Relaxed structures: MgTa on amorphous HfO2

The learned potential PET-MAD made the oxide and the electrode by melting and quenching. DFT then relaxed the atoms toward forces of 0.1 eV/Å.

A periodic stack of oxide and electrode (Hf42Mg30O84Ta29), relaxed in r2SCAN:
185
Lattice="10.5 0 0 0 10.5 0 0 0 26.835" pbc="T T T"
O 8.822 3.133 0.101
Hf 3.819 5.812 0.116
Hf 5.364 0.164 0.305
O 1.217 2.217 0.798
O 6.964 9.142 0.924
Hf 6.869 7.057 1.015
O 0.048 7.873 1.037
O 2.729 6.976 1.415
O 8.998 0.851 1.515
O 0.565 4.632 1.505
O 3.383 4.326 1.585
O 5.354 5.912 1.588
O 1.775 10.089 1.573
O 4.54 9.478 1.728
Hf 10.3 9.745 1.865
O 5.987 1.091 2.106
O 8.603 6.544 2.201
Hf 1.922 3.263 2.394
Hf 0.123 6.337 2.372
Hf 2.939 8.724 2.578
Hf 6.772 9.716 2.945
O 6.5 7.671 3.144
Hf 4.189 5.379 3.198
O 8.787 9.034 3.169
Hf 9.069 1.988 3.276
O 2.932 1.814 3.446
O 1.053 7.854 3.43
O 10.454 0.369 3.641
O 5.368 3.727 3.603
Hf 4.936 1.733 3.683
O 0.378 2.964 3.695
O 3.975 7.382 3.811
O 2.395 4.762 3.956
O 7.776 0.717 4.09
O 8.077 3.527 4.139
Hf 8.402 7.203 4.205
O 9.889 5.72 4.257
O 5.203 10.276 4.294
O 2.382 9.795 4.468
Hf 1.414 1.213 4.935
Hf 5.481 7.458 5.139
O 7.073 6.112 5.247
O 7.172 8.875 5.192
O 4.691 5.426 5.333
Hf 9.076 10.166 5.347
Hf 6.433 4.076 5.441
Hf 1.278 8.363 5.399
O 9.822 1.875 5.516
Hf 9.705 3.974 5.515
O 9.733 8.193 5.49
O 5.74 2.024 5.571
O 2.33 2.678 6.035
Hf 2.549 4.819 6.04
O 2.392 6.904 6.198
O 0.561 10.225 6.211
Hf 6.014 10.484 6.212
O 4.912 8.618 6.635
O 8.115 4.09 6.707
O 0.642 4.754 6.723
O 7.891 0.206 6.874
Mg 3.475 7.654 7.834
Mg 2.844 2.344 8.03
Mg 0.798 10.232 8.175
Mg 7.931 0.849 8.715
Mg 7.873 4.131 8.733
Mg 0.827 5.243 8.767
Mg 4.632 10.268 8.946
Mg 4.401 5.004 8.968
Mg 0.046 2.323 9.525
Mg 6.386 7.745 9.929
Mg 1.387 8.049 9.969
Mg 5.096 2.431 10.289
Ta 2.192 0.62 10.43
Ta 2.192 3.715 10.96
Ta 9.877 10.306 11.048
Ta 8.221 2.402 11.183
Ta 3.888 7.001 11.196
Mg 6.89 10.352 11.188
Mg 9.315 7.436 11.359
Ta 10.111 4.496 11.536
Mg 6.946 5.175 11.653
Ta 4.285 9.644 11.88
Ta 1.698 9.284 12.496
Ta 0.319 1.648 12.559
Ta 3.297 1.661 12.636
Ta 4.066 4.608 12.733
Ta 1.571 6.193 12.732
Ta 6.07 2.501 12.974
Mg 6.915 8.08 13.347
Ta 8.174 0.801 13.552
Ta 8.698 3.636 13.711
Ta 3.852 7.702 13.825
Ta 9.961 9.428 13.898
Ta 1.443 3.595 13.984
Ta 9.448 6.263 14.024
Ta 6.092 5.038 14.579
Mg 5.261 10.473 14.556
Ta 2.141 0.356 14.792
Ta 4.075 2.756 14.998
Ta 1.27 7.9 15.139
Ta 9.986 1.908 15.434
Ta 3.269 5.524 15.382
Ta 7.025 2.343 15.67
Ta 0.52 5.264 15.939
Mg 7.885 10.028 16.163
Ta 8.191 4.764 16.336
Mg 6.001 7.127 16.494
Mg 3.552 8.864 16.656
Mg 9.275 7.474 16.803
Ta 5.398 4.098 17.081
Mg 0.413 10.154 17.074
Mg 2.018 2.654 17.227
Mg 5.051 1.037 17.495
Mg 8.511 1.683 18.213
Mg 1.337 7.64 18.428
Mg 10.175 4.59 18.516
Mg 3.067 5.231 18.458
Mg 6.552 5.648 19.274
Mg 4.55 8.056 19.339
O 5.404 1.258 19.571
O 8.385 0.472 19.941
Hf 4.531 3.006 19.957
O 0.12 4.891 20.409
O 5.967 8.973 20.412
O 3.089 4.622 20.523
O 5.152 6.609 20.642
O 7.729 6.471 20.688
Hf 6.575 0.29 20.842
Hf 1.447 3.365 20.766
Hf 10.121 0.072 20.928
O 3.041 2.054 21.129
O 10.472 2.047 21.207
O 1.609 10.144 21.423
O 5.536 4.044 21.481
Hf 9.438 5.985 21.546
O 9.923 8.554 21.671
Hf 6.526 7.667 21.863
Hf 4.101 5.599 22.024
O 7.308 1.671 22.211
O 8.807 4.136 22.257
Hf 1.456 8.266 22.278
O 5.088 0.481 22.442
Hf 3.131 0.543 22.524
O 2.378 6.468 22.543
O 7.245 9.529 22.642
Hf 6.951 3.524 22.759
O 1.189 3.614 22.823
O 9.744 0.405 22.917
O 3.185 9.056 23.104
O 0.005 6.312 23.236
O 5.109 7.126 23.245
O 8.118 7.106 23.188
Hf 9.961 2.497 23.272
O 3.609 4.428 23.667
Hf 9.092 8.99 23.662
Hf 6.607 0.659 24.022
O 0.66 8.783 24.046
Hf 1.588 5.228 24.086
O 5.659 2.571 24.21
O 2.708 1.358 24.313
O 7.193 4.79 24.311
O 8.171 2.322 24.449
O 10.041 4.19 24.618
Hf 8.892 5.996 24.811
Hf 4.141 8.243 24.78
O 8.163 10.232 24.984
Hf 3.853 2.973 25.085
O 5.305 9.922 25.152
O 0.195 1.836 25.313
O 2.701 6.762 25.304
O 9.267 7.873 25.402
O 2.236 4.07 25.795
Hf 7.015 3.65 25.946
O 0.353 5.944 25.909
O 2.561 9.273 25.903
Hf 0.82 7.981 25.981
Hf 1.842 0.643 26.317
Hf 8.933 1.091 26.27
O 6.774 1.465 26.335
O 5.056 4.135 26.287
O 5.165 7.244 26.288
Hf 0.25 3.755 26.508
O 7.725 5.653 26.559
O 10.478 10.111 26.586
O 3.785 1.391 26.677

A periodic stack of oxide and electrode (Hf42Mg30O84Ta29), relaxed in r2SCAN:
185
Lattice="10.5 0 0 0 10.5 0 0 0 25.9753" pbc="T T T"
O 0.515 0.848 0.105
O 6.401 8.765 0.063
O 4.381 0.994 0.214
Hf 7.34 0.026 0.292
O 9.081 7.749 0.297
O 0.77 5.451 0.619
O 6.919 1.923 0.676
Hf 2.219 7.143 0.749
O 3.449 8.83 0.937
O 3.764 3.096 1.417
O 3.905 6.362 1.587
O 6.601 6.636 1.586
O 9.309 3.144 1.696
Hf 5.205 8.171 1.668
O 8.871 10.251 1.7
O 2.24 0.696 1.789
O 5.961 4.039 1.762
Hf 0.088 1.239 2.071
O 5.883 10.161 2.112
Hf 4.096 1.213 2.329
O 1.076 7.488 2.325
Hf 9.62 8.134 2.322
Hf 0.014 4.671 2.375
O 9.063 6.161 2.5
Hf 7.442 2.936 2.601
Hf 4.128 4.645 2.686
O 0.885 2.836 3.013
O 2.117 5.08 3.117
O 7.827 8.397 3.233
O 5.999 1.736 3.623
Hf 7.138 6.392 3.581
O 0.424 0.085 3.703
O 8.644 1.463 3.682
O 5.366 7.845 3.691
Hf 7.323 10.334 3.691
O 3.697 0.154 4.013
O 3.626 2.832 3.959
O 7.801 4.384 3.952
O 5.3 5.28 4.243
O 10.308 7.97 4.319
O 0.101 4.893 4.529
Hf 1.37 6.645 4.613
Hf 1.82 3.501 4.715
O 2.674 8.239 4.871
Hf 1.931 10.178 5.045
O 5.994 10.108 5.231
O 8.134 6.704 5.332
Hf 9.813 1.064 5.43
Hf 4.781 1.435 5.435
Hf 4.614 8.617 5.402
O 8.543 9.913 5.407
O 1.361 1.715 5.534
O 2.73 5.153 5.618
Hf 8.471 4.681 5.933
O 9.249 2.849 6.143
Hf 4.726 5.076 6.209
Hf 9.467 8.081 6.165
O 0.594 6.871 6.447
O 0.457 9.877 6.411
O 5.037 7.082 6.541
O 3.591 10.366 6.458
O 4.469 3.039 6.575
O 6.68 4.486 6.696
Mg 7.226 10.345 6.941
Mg 8.885 2.358 8.112
Mg 5.95 2.936 8.053
Mg 0.319 5.827 8.123
Mg 0.434 10.456 8.406
Mg 5.941 7.67 8.477
Mg 3.621 10.101 8.523
Mg 8.944 8.435 9.291
Mg 8.093 5.498 9.44
Mg 3.047 6.959 9.532
Mg 6.435 10.449 9.643
Mg 2.391 4.164 10.191
Ta 10.052 3.485 10.458
Mg 5.278 5.127 10.483
Ta 9.147 0.829 10.55
Mg 4.437 1.869 10.642
Ta 1.326 8.708 10.937
Ta 7.342 2.85 11.026
Ta 0.116 6.383 10.996
Ta 4.096 9.205 11.266
Ta 1.453 1.304 11.581
Ta 7.414 7.863 11.674
Ta 6.918 0.195 12.408
Ta 8.548 5.154 12.491
Mg 9.661 9.57 12.564
Ta 0.918 4.298 12.713
Ta 2.901 6.713 12.764
Ta 9.317 2.073 12.993
Ta 3.765 3.869 12.989
Ta 5.92 6.215 13.128
Ta 4.201 0.998 13.35
Ta 1.998 9.639 13.39
Ta 0.14 7.09 13.634
Ta 6.522 3.214 13.748
Ta 4.85 8.812 13.756
Ta 1.551 2.013 14.347
Ta 7.7 8.385 14.298
Ta 9.75 3.99 14.905
Ta 6.561 0.507 14.999
Ta 1.92 4.979 15.167
Ta 4.572 5.554 15.254
Mg 10.42 9.478 15.311
Ta 2.501 7.725 15.441
Ta 4.273 2.704 15.546
Mg 7.584 5.787 15.632
Ta 3.259 0.093 15.924
Mg 9.472 1.452 16.234
Mg 5.563 8.308 16.282
Mg 10.278 6.824 16.477
Mg 7.223 3.179 16.735
Mg 1.919 2.513 17.208
Mg 8.114 9.518 17.389
Mg 5.469 0.678 17.66
Mg 10.04 4.14 17.764
Mg 2.375 5.746 17.899
Mg 0.863 9.915 17.969
Mg 3.519 8.578 18.191
Mg 4.948 3.596 18.277
Mg 6.09 6.382 18.486
O 6.888 10.159 18.99
O 1.764 2.5 19.259
O 9.204 2.864 19.399
O 5.144 1.917 19.543
Hf 3.175 0.976 19.629
O 10.138 5.18 19.596
Hf 7.534 1.51 19.669
O 4.74 7.583 19.664
O 1.063 0.022 20.042
O 4.995 4.641 19.994
Hf 8.209 4.664 19.979
O 2.239 5.892 20.001
O 7.24 6.47 20.132
Hf 0.202 1.888 20.315
Hf 5.53 9.425 20.384
O 3.765 9.989 20.807
Hf 3.963 6.124 20.867
O 9.567 7.606 20.907
O 9.088 0.67 21.001
O 7.291 3.207 21.1
Hf 0.49 6.096 21.164
O 6.402 0.672 21.362
Hf 5.179 2.987 21.394
Hf 10.431 9.369 21.367
O 3.393 2.073 21.581
O 1.501 7.966 21.578
O 8.849 5.269 21.997
Hf 7.808 7.156 21.963
O 6.143 8.45 22.082
O 0.713 2.144 22.202
O 3.877 4.463 22.251
O 1.252 4.894 22.634
O 8.672 9.227 22.573
O 6.334 5.59 22.693
O 3.893 7.074 22.735
Hf 7.726 0.599 22.849
Hf 2.396 3.064 23.078
O 6.022 2.753 23.288
O 0.55 9.841 23.274
Hf 7.623 4.043 23.353
O 8.742 2.26 23.478
Hf 2.148 8.022 23.52
O 0.096 7.088 23.589
Hf 4.608 5.42 23.953
Hf 5.484 8.687 24.041
O 7.754 7.575 24.075
O 2.238 1.31 24.216
Hf 0.101 1.406 24.183
O 3.587 9.31 24.224
O 6.406 10.488 24.236
Hf 9.62 8.625 24.508
O 0.691 3.305 24.564
Hf 0.375 5.239 24.608
O 3.741 3.726 24.691
O 8.89 0.053 24.831
O 8.818 5.105 24.812
O 2.445 6.34 24.761
O 6.324 4.59 25.095
O 5.337 6.926 25.069
O 1.26 8.655 25.463
Hf 7.364 6.431 25.704
Hf 2.543 0.043 25.794
Hf 5.195 2.958 25.953

A periodic stack of oxide and electrode (Hf42Mg30O84Ta29), relaxed in r2SCAN:
185
Lattice="10.5 0 0 0 10.5 0 0 0 26.2158" pbc="T T T"
Hf 0.519 4.076 0.085
Hf 2.918 9.811 0.081
O 6.603 0.491 0.322
O 1.637 0.982 0.422
O 6.835 4.785 0.93
Hf 6.335 9.059 0.881
O 2.391 3.713 1.018
O 9.405 5.189 1.018
O 4.298 5.621 0.962
O 1.644 6.068 1.188
Hf 0.506 7.767 1.253
O 7.373 7.368 1.398
O 4.096 0.133 1.521
O 8.247 2.004 1.471
O 4.981 2.694 1.528
Hf 10.326 1.038 1.69
O 9.993 9.466 1.697
O 2.18 8.879 1.777
Hf 3.011 2.016 1.873
O 10.471 3.102 1.875
Hf 5.88 6.177 2.184
Hf 6.313 1.302 2.35
O 5.175 8.111 2.355
Hf 8.54 3.918 2.467
Hf 2.727 5.122 2.723
O 7.276 9.93 2.678
O 1.608 0.955 2.925
O 10.356 7.381 3.145
Hf 3.633 9.18 3.217
O 6.863 2.84 3.476
O 3.086 3.235 3.513
O 7.16 5.364 3.462
Hf 9.232 9.153 3.531
O 9.68 0.64 3.606
O 4.592 5.456 3.62
O 2.844 7.263 3.748
O 5.038 0.362 3.763
O 9.223 4.465 4.308
O 1.552 5.225 4.335
Mg 6.427 9.348 4.513
O 7.88 8.066 4.588
Hf 0.993 0.64 4.822
O 2.687 9.948 4.809
O 0.483 2.595 4.901
Hf 5.723 3.997 4.902
Hf 1.018 7.255 4.971
O 4.76 8.538 5.036
O 0.185 9.2 4.995
Hf 8.141 6.181 5.142
Hf 4.112 6.686 5.413
Hf 2.194 3.595 5.577
Hf 4.295 0.452 5.76
O 5.244 2.268 5.809
O 6.086 5.961 5.788
O 3.92 4.603 5.913
O 2.593 1.632 5.952
O 9.957 6.613 5.962
Hf 9.572 3.452 6.061
O 7.355 3.721 6.115
O 6.396 10.495 6.074
O 8.977 1.63 6.474
O 2.43 7.112 6.463
Hf 7.035 1.654 6.851
O 0.823 4.077 6.963
Mg 6.789 5.195 7.585
Mg 9.36 6.845 7.929
Mg 2.151 7.305 8.504
Mg 3.709 0.679 8.753
Mg 0.516 4.541 8.841
Mg 9.686 9.563 9.342
Mg 6.696 0.283 9.725
Mg 8.791 2.196 9.74
Mg 5.769 3.04 9.658
Mg 8.155 5.019 10.051
Mg 1.136 1.699 10.154
Mg 5.299 5.825 10.275
Mg 4.652 8.703 10.307
Mg 2.944 3.931 10.559
Mg 1.845 9.451 10.573
Ta 0.006 6.843 10.768
Mg 7.75 7.868 10.99
Ta 4.127 1.366 11.502
Ta 10.382 4.035 11.542
Ta 2.646 6.645 11.739
Mg 9.211 0.178 12.125
Ta 6.942 2.379 12.37
Ta 6.169 10.033 12.482
Ta 5.466 7.271 12.777
Ta 1.577 0.919 12.913
Ta 7.706 5.182 12.931
Ta 4.86 4.413 12.994
Ta 3.491 9.316 12.962
Ta 0.768 8.485 13.056
Ta 2.104 3.72 13.355
Ta 0.055 5.924 13.468
Ta 9.676 2.892 13.9
Ta 4.468 1.599 14.026
Ta 8.164 7.987 14.059
Ta 3.063 6.466 14.429
Ta 7.525 0.71 14.561
Ta 5.532 9.035 15.014
Ta 10.163 10.327 14.952
Ta 6.711 3.297 15.073
Ta 5.945 6.131 15.297
Ta 1.771 1.788 15.455
Ta 3.791 3.917 15.614
Ta 8.618 5.298 15.578
Ta 0.9 4.493 15.744
Mg 2.592 9.32 15.701
Mg 0.027 7.522 16.014
Ta 9.523 2.079 16.374
Ta 7.933 9.29 16.506
Mg 5.01 1.116 16.734
Mg 2.579 6.25 17.454
Mg 0.694 0.014 17.68
Mg 5.799 4.346 17.723
Mg 5.209 8.262 17.808
Mg 2.018 3.034 18.005
Mg 7.759 6.785 18.003
Mg 9.763 4.382 18.104
Mg 7.53 1.825 18.334
Mg 8.665 9.767 19.297
O 1.907 6.757 19.373
O 5.027 4.253 19.582
O 1.158 10.359 19.679
O 4.754 7.812 19.765
O 1.81 3.106 20.037
O 9.924 4.835 20.047
O 7.143 6.136 19.993
O 6.954 2.331 20.253
Hf 1.202 8.391 20.27
Hf 1.406 5.058 20.424
O 9.625 8.305 20.353
Hf 8.04 4.262 20.529
O 4.553 0.711 20.597
O 9.226 0.742 20.64
Hf 0.56 1.528 20.574
Hf 5.023 5.956 20.697
Hf 5.026 2.659 20.905
Hf 4.846 9.336 21.129
O 7.056 9.614 21.195
Hf 7.938 7.641 21.252
O 2.796 9.015 21.545
O 3.293 5.268 21.554
Hf 7.728 1.048 21.905
O 6.072 4.472 21.899
O 0.956 7.263 21.942
O 8.502 5.707 22.095
O 5.846 7.374 22.116
O 8.398 3.056 22.285
O 0.834 4.708 22.387
O 0.75 1.711 22.518
O 3.546 2.627 22.476
O 5.952 1.781 22.626
O 8.732 7.879 23.094
O 5.047 9.689 23.208
Hf 2.539 4.172 23.328
Hf 10.284 6.238 23.329
Hf 7.441 4.445 23.435
Hf 1.856 8.526 23.398
Hf 4.309 1.136 23.609
O 0.348 9.87 23.632
O 8.194 0.458 23.815
O 3.545 7.321 23.94
Hf 5.539 7.869 24.08
O 2.671 0.027 24.347
Hf 0.711 1.275 24.464
O 9.035 5.158 24.592
O 6.465 5.976 24.644
Hf 9.255 9.086 24.565
O 1.738 2.982 24.733
O 3.913 4.776 24.741
O 1.33 5.534 24.822
O 6.914 3.193 25.002
O 4.495 2.064 25.262
O 7.19 8.485 25.277
O 9.833 2.675 25.397
Hf 8.051 1.562 25.562
O 1.809 8.197 25.639
Hf 2.984 6.387 25.705
O 9.689 0.282 25.87
O 9.643 7.578 25.934
O 4.626 8.576 25.947
Hf 5.197 3.814 26.04
Hf 8.056 6.234 26.043

A periodic stack of oxide and electrode (Hf42Mg30O84Ta29), relaxed in r2SCAN:
185
Lattice="10.5 0 0 0 10.5 0 0 0 26.4264" pbc="T T T"
O 9.669 0.743 0.159
O 4.979 0.798 0.19
Hf 5.954 4.881 0.181
O 9.153 8.858 0.204
Hf 3.38 2.183 0.315
O 1.407 1.794 0.523
Hf 3.673 7.429 0.463
Hf 7.629 7.581 0.714
O 9.544 6.376 0.977
O 9.029 3.296 1.117
O 7.359 0.266 1.192
O 1.942 6.602 1.241
O 5.694 8.224 1.25
O 4.449 5.88 1.528
O 3.358 9.151 1.48
O 7.171 5.792 1.792
O 0.871 9.871 1.768
Hf 5.317 10.161 1.828
O 3.022 3.443 1.897
O 5.824 3.546 1.946
Hf 7.47 2.244 2.039
Hf 9.366 9.965 2.068
O 3.65 1.071 2.327
Hf 9.23 4.989 2.373
O 8.133 8.438 2.567
Hf 2.612 5.249 2.708
O 0.506 4.103 2.867
O 8.933 1.145 3.09
Hf 2.397 10.179 3.107
O 6.082 1.296 3.254
Hf 5.643 5.472 3.26
O 7.961 3.724 3.446
Hf 4.384 2.831 3.452
O 4.745 9.673 3.793
O 9.114 6.153 4.038
O 1.411 1.174 4.056
O 3.82 6.364 4.073
O 10.004 9.395 4.139
O 1.274 6.031 4.375
Hf 0.969 3.03 4.486
O 2.852 3.87 4.493
O 6.278 7.175 4.494
Hf 8.143 7.951 4.498
O 5.744 4.064 4.751
O 2.444 8.928 4.763
O 7.571 9.792 5.018
Hf 9.14 0.649 5.113
Hf 4.485 8.071 5.11
Hf 5.785 0.424 5.208
O 9.63 2.649 5.261
O 4.435 1.837 5.397
Hf 7.676 3.518 5.458
Hf 2.728 5.618 5.836
Hf 10.263 5.85 5.765
O 7.375 1.589 5.864
Hf 0.734 8.792 5.868
O 9.381 7.733 6.177
O 1.004 4.264 6.307
O 8.54 4.989 6.442
O 5.194 9.437 6.434
O 10.45 0.058 6.506
Mg 4.759 3.34 6.707
O 4.051 6.896 6.666
O 1.297 6.951 6.753
Mg 7.392 5.321 8.014
Mg 1.795 3.993 8.206
Mg 8.748 7.929 8.22
Mg 5.646 8.793 8.271
Mg 0.411 0.016 8.47
Mg 4.405 6.055 8.504
Mg 1.569 7.615 8.73
Mg 7.993 0.096 9.434
Mg 9.492 2.922 9.548
Mg 6.044 3.584 9.712
Mg 4.745 0.574 10.245
Ta 6.699 6.894 10.395
Mg 9.382 5.671 10.609
Ta 9.971 8.678 10.753
Ta 4.326 8.19 10.853
Ta 2.075 9.575 11.049
Mg 1.748 3.257 11.061
Ta 10.339 0.73 11.196
Mg 4.185 5.27 11.409
Mg 1.462 6.508 11.415
Mg 7.617 1.982 11.571
Ta 6.746 9.62 11.945
Mg 4.43 2.542 12.301
Ta 7.437 4.759 12.606
Ta 8.447 7.583 12.794
Ta 10.021 2.994 12.945
Ta 5.671 6.982 13.056
Mg 1.786 1.188 13.249
Ta 3.096 7.569 13.398
Ta 0.709 8.92 13.356
Ta 4.326 10.017 13.383
Ta 8.942 0.116 13.491
Ta 2.422 4.73 13.782
Ta 10.104 5.667 13.881
Ta 6.415 1.482 14.097
Ta 5.288 4.412 14.369
Ta 6.703 9.006 14.701
Ta 3.677 2.132 15.136
Ta 8.469 3.26 15.119
Ta 7.398 6.078 15.146
Ta 0.933 3.249 15.381
Ta 9.34 8.316 15.372
Ta 2.607 9.899 15.531
Ta 0.146 0.63 15.686
Mg 1.585 6.937 15.806
Mg 4.647 7.202 15.936
Ta 7.987 0.432 16.275
Ta 5.264 0.197 16.422
Ta 6.098 2.821 16.491
Mg 3.428 4.508 16.832
Mg 9.707 5.544 16.882
Mg 7.16 8.292 17.463
Mg 0.472 9.011 17.648
Mg 9.773 2.581 17.73
Mg 2.381 1.608 17.766
Mg 3.699 8.91 18.308
Mg 6.62 5.254 18.431
Mg 6.086 0.907 19.225
O 9.261 1.867 19.484
O 0.661 9.112 19.621
O 8.152 4.732 19.744
Hf 0.258 0.539 19.984
O 3.896 8.439 20.298
O 4.274 0.997 20.403
O 6.362 2.652 20.371
O 1.977 6.179 20.396
O 6.056 6.199 20.364
Hf 8.314 3.021 20.746
O 3.719 4.409 20.655
Hf 4.103 6.431 20.709
O 6.496 9.947 20.692
Hf 0.428 7.452 20.788
O 8.834 7.843 20.818
Hf 1.591 4.215 21.101
Hf 7.931 6.076 21.256
O 9.268 10.462 21.26
Hf 4.623 2.747 21.415
O 10.111 5.656 21.515
Hf 4.618 9.894 21.48
O 10.281 3.077 21.841
O 1.082 0.732 21.857
Hf 7.822 9.244 21.984
O 2.663 2.75 22.075
O 7.868 1.85 22.412
O 1.083 8.059 22.457
O 8.016 4.51 22.65
O 4.048 6.787 22.733
O 7.261 7.29 22.761
Hf 9.797 1.183 22.859
O 1.624 4.844 23.046
O 3.176 9.703 23.05
O 4.563 1.205 23.05
O 5.849 9.31 23.109
O 5.22 3.781 23.192
Hf 2.408 1.213 23.367
Hf 10.096 4.739 23.479
Hf 2.534 7.887 23.741
O 8.772 10.028 23.713
Hf 7.031 2.994 23.889
Hf 3.465 4.559 24.269
O 9.945 6.502 24.315
Hf 5.961 7.399 24.267
O 0.604 0.884 24.439
O 9.302 2.82 24.352
O 6.704 1.105 24.717
O 2.556 2.805 24.73
Hf 4.95 10.421 24.674
O 4.874 5.915 25.149
O 2.47 6.261 25.109
O 4.227 8.431 25.095
O 2.96 0.374 25.356
O 1.383 8.474 25.442
O 6.732 8.928 25.474
Hf 8.087 10.376 25.548
O 0.427 4.545 25.626
O 7.165 6.381 25.62
O 7.093 3.553 25.766
O 4.353 3.747 25.979
Hf 0.494 6.572 25.997
Hf 10.326 2.738 26.142
Hf 1.134 10.349 26.16

A periodic stack of oxide and electrode (Hf42Mg30O84Ta29), relaxed in r2SCAN:
185
Lattice="10.5 0 0 0 10.5 0 0 0 26.492" pbc="T T T"
Hf 5.738 3.765 0.018
Hf 4.606 10.375 0.035
Hf 0.977 1.447 0.176
O 5.571 1.676 0.447
Hf 10.306 8.594 0.55
Hf 2.125 4.423 0.572
O 7.821 5.292 0.569
Hf 7.659 1.145 0.711
O 9.63 2.037 0.928
O 0.012 4.801 1.03
O 1.063 10.165 1.108
O 8.854 9.915 1.25
O 6.798 7.468 1.512
O 1.38 7.695 1.51
O 1.848 2.591 1.645
O 3.874 9.669 1.823
O 5.38 4.492 1.948
O 6.466 10.278 1.885
O 9.483 7.496 2.112
O 7.396 2.796 2.186
O 2.293 5.38 2.25
Hf 7.044 5.66 2.417
Hf 9.372 3.159 2.623
Hf 7.915 8.768 2.721
Hf 2.119 9.194 2.694
Hf 0.503 6.112 2.776
O 4.05 1.599 3.051
O 8.874 5.058 3.172
Hf 5.16 10.431 3.438
Hf 5.437 3.137 3.47
O 1.382 0.404 3.641
Hf 2.195 2.386 3.66
O 0.626 3.837 3.692
O 7.415 7.026 3.919
O 1.275 7.803 4.008
O 9.122 1.904 4.127
O 6.706 9.437 4.323
O 6.251 1.524 4.419
O 6.628 4.545 4.354
O 3.755 9.213 4.381
O 9.346 9.253 4.446
O 3.685 3.599 4.481
Hf 10.323 0.534 5.045
O 10.322 5.937 4.992
Hf 8.263 5.742 5.183
O 1.111 2.152 5.509
Hf 0.254 7.894 5.72
Hf 7.431 2.363 5.865
Hf 0.437 4.028 5.898
O 4.616 6.369 5.906
O 8.767 3.915 5.998
Hf 3.975 8.196 6.11
Hf 7.627 9.205 6.098
O 8.525 0.608 6.333
Hf 4.152 4.535 6.279
O 2.143 4.846 6.337
O 8.644 7.468 6.332
O 5.691 3.198 6.492
O 0.482 9.773 6.455
O 2.04 7.71 6.756
O 5.808 8.745 6.78
Mg 5.041 1.891 7.963
Mg 1.916 6.044 8.009
Mg 1.607 9.457 8.062
Mg 8.669 0.853 8.461
Mg 5.428 9.386 8.712
Mg 10.293 4.054 9.079
Mg 3.91 4.313 9.524
Mg 8.111 7.941 9.502
Mg 1.816 1.746 9.754
Mg 6.705 2.941 10.26
Mg 0.274 7.008 10.525
Ta 10.206 9.964 10.72
Mg 2.569 9.225 10.764
Ta 7.493 10.351 10.991
Ta 9.509 2.029 11.212
Mg 4.717 0.396 11.344
Mg 2.986 6.406 11.256
Mg 8.71 4.964 11.422
Ta 5.743 7.998 11.611
Ta 1.332 3.88 11.923
Ta 4.106 3.129 12.219
Ta 5.548 5.271 12.261
Ta 8.505 7.909 12.39
Ta 1.537 1.111 12.524
Ta 6.92 2.104 13.005
Ta 0.725 8.679 13.137
Ta 9.161 0.053 13.27
Ta 0.504 6.013 13.319
Ta 3.636 8.638 13.475
Ta 6.449 9.711 13.644
Mg 9.788 2.808 14.003
Ta 3.279 5.673 13.968
Ta 4.343 1.086 14.088
Mg 8.032 5.092 14.116
Mg 6.054 7.037 14.439
Ta 2.241 3.047 14.463
Ta 5.327 3.817 14.847
Ta 1.851 0.037 14.981
Mg 9.216 7.487 15.234
Ta 6.781 1.119 15.598
Mg 1.783 7.609 15.816
Ta 0.029 4.913 15.913
Ta 4.379 9.55 15.89
Mg 9.626 10.105 16.187
Ta 7.923 3.445 16.481
Ta 2.709 4.802 16.543
Mg 3.675 1.816 16.75
Mg 0.459 2.116 16.683
Mg 4.816 6.71 16.832
Mg 7.05 8.795 17
Ta 7.81 5.828 17.754
Mg 5.194 3.991 17.947
Ta 10.395 6.675 18.016
Mg 1.62 10.331 18.047
Mg 8.181 1.194 18.295
Ta 9.928 4.067 18.433
Ta 2.04 3.523 18.818
Mg 4.323 9.039 18.835
Mg 2.822 6.339 19.112
O 7.24 5.737 19.763
O 0.994 6.999 19.777
O 5.371 3.579 19.901
O 4.49 0.058 20.061
O 7.41 1.641 20.051
Hf 7.406 3.667 20.139
O 1.754 10.119 20.055
Hf 8.074 7.575 20.284
O 3.541 7.773 20.339
O 2.649 2.424 20.434
O 9.43 3.937 20.393
O 2.477 4.907 20.553
O 9.828 8.729 20.642
O 7.497 9.56 20.598
Hf 0.352 5.295 20.903
Hf 6.124 0.513 21.063
Hf 1.334 8.466 21.137
Hf 3.006 0.67 21.274
Hf 4.05 3.824 21.367
O 5.112 5.544 21.922
O 8.886 6.429 21.902
Hf 9.088 10.119 21.922
O 10.071 1.325 22.009
Hf 4.663 7.581 21.96
O 4.672 1.862 22.105
O 7.262 3.755 22.247
O 5.475 9.425 22.36
O 0.974 6.771 22.477
O 2.782 9.357 22.465
O 0.743 4.114 22.566
O 7.367 0.728 22.748
Hf 7.049 5.774 22.659
O 0.295 9.271 22.857
O 2.289 1.308 23.223
O 3.22 3.907 23.337
O 8.31 8.832 23.341
Hf 0.426 2.319 23.413
O 3.379 6.814 23.426
Hf 1.853 5.398 23.78
O 5.969 7.316 23.949
Hf 9.878 7.562 23.855
Hf 7.387 2.384 23.978
Hf 6.532 9.622 24.063
O 9.232 3.109 24.167
Hf 1.894 9.881 24.279
Hf 3.87 2.245 24.388
O 5.025 0.514 24.527
O 5.656 3.26 24.451
O 7.928 5.633 24.536
O 0.009 5.761 24.707
O 0.361 0.722 24.877
Hf 4.108 7.141 25.214
O 0.735 8.429 25.156
O 7.576 0.569 25.269
O 1.008 3.335 25.488
O 3.33 8.961 25.465
Hf 9.33 4.462 25.75
O 2.576 5.89 25.678
O 8.878 7.819 25.735
O 2.856 0.924 25.804
O 5.862 8.799 25.898
O 7.628 3.035 25.986
Hf 7.077 6.964 25.978
O 5.355 5.811 26.092
O 3.742 3.455 26.156
